Relaxed structures from a DFT study of these cases:
- bulk tetragonal (P4mm) BaTiO3; stress-free
- bulk bcc Fe; stress-free
- a shorted capacitor of tetragonal (P4mm) BaTiO3 (001) between Fe(001) electrodes; 17 cation planes thick, ending in TiO2, bcc Fe strained to fit the film, abrupt single-domain model

They can include metastable forms, forms that only their symmetry keeps from distorting, and reference structures, such as a clean host or a free molecule. Many lattices were held, and may come from another functional. Learned potentials proposed many of the starting structures, and made any amorphous part.

An electrode's bulk crystal (Fe, net moment 5.3 μB), relaxed in r2SCAN+rVV10 with the lattice free:
{"group": "Im-3m", "cell": {"a": 2.857}, "sites": [["Fe", "2a", 0, 0, 0]]}

A periodic stack of film and electrode (8 Ba, 14 Fe, 26 O and 9 Ti atoms, net moment 36.9 μB), relaxed in r2SCAN+rVV10 with its third lattice vector free:
57
Lattice="3.9652 0 0 0 3.9652 0 0 0 44.9383" pbc="T T T"
O 1.983 1.983 0.001
Ba 0 0 0.102
O 1.983 0 2.052
O 0 1.983 2.052
Ti 1.983 1.983 2.184
O 1.983 1.983 4.034
Ba 0 0 4.148
O 1.983 0 6.108
O 0 1.983 6.108
Ti 1.983 1.983 6.236
O 1.983 1.983 8.085
Ba 0 0 8.195
O 1.983 0 10.158
O 0 1.983 10.158
Ti 1.983 1.983 10.285
O 1.983 1.983 12.133
Ba 0 0 12.242
O 1.983 0 14.204
O 0 1.983 14.204
Ti 1.983 1.983 14.331
O 1.983 1.983 16.18
Ba 0 0 16.288
O 1.983 0 18.25
O 0 1.983 18.25
Ti 1.983 1.983 18.376
O 1.983 1.983 20.226
Ba 0 0 20.331
O 1.983 0 22.293
O 0 1.983 22.293
Ti 1.983 1.983 22.415
O 1.983 1.983 24.271
Ba 0 0 24.37
O 1.983 0 26.333
O 0 1.983 26.333
Ti 1.983 1.983 26.44
O 1.983 1.983 28.308
Ba 0 0 28.405
O 1.983 0 30.346
O 0 1.983 30.346
Ti 1.983 1.983 30.4
Fe 1.983 0 32.268
Fe 0 1.983 32.268
Fe 1.983 1.983 33.684
Fe 0 0 33.757
Fe 1.983 0 35.172
Fe 0 1.983 35.172
Fe 0 0 36.632
Fe 1.983 1.983 36.627
Fe 1.983 0 38.093
Fe 0 1.983 38.093
Fe 0 0 39.51
Fe 1.983 1.983 39.579
Fe 1.983 0 40.994
Fe 0 1.983 40.994
O 1.983 0 42.93
O 0 1.983 42.93
Ti 1.983 1.983 43.077
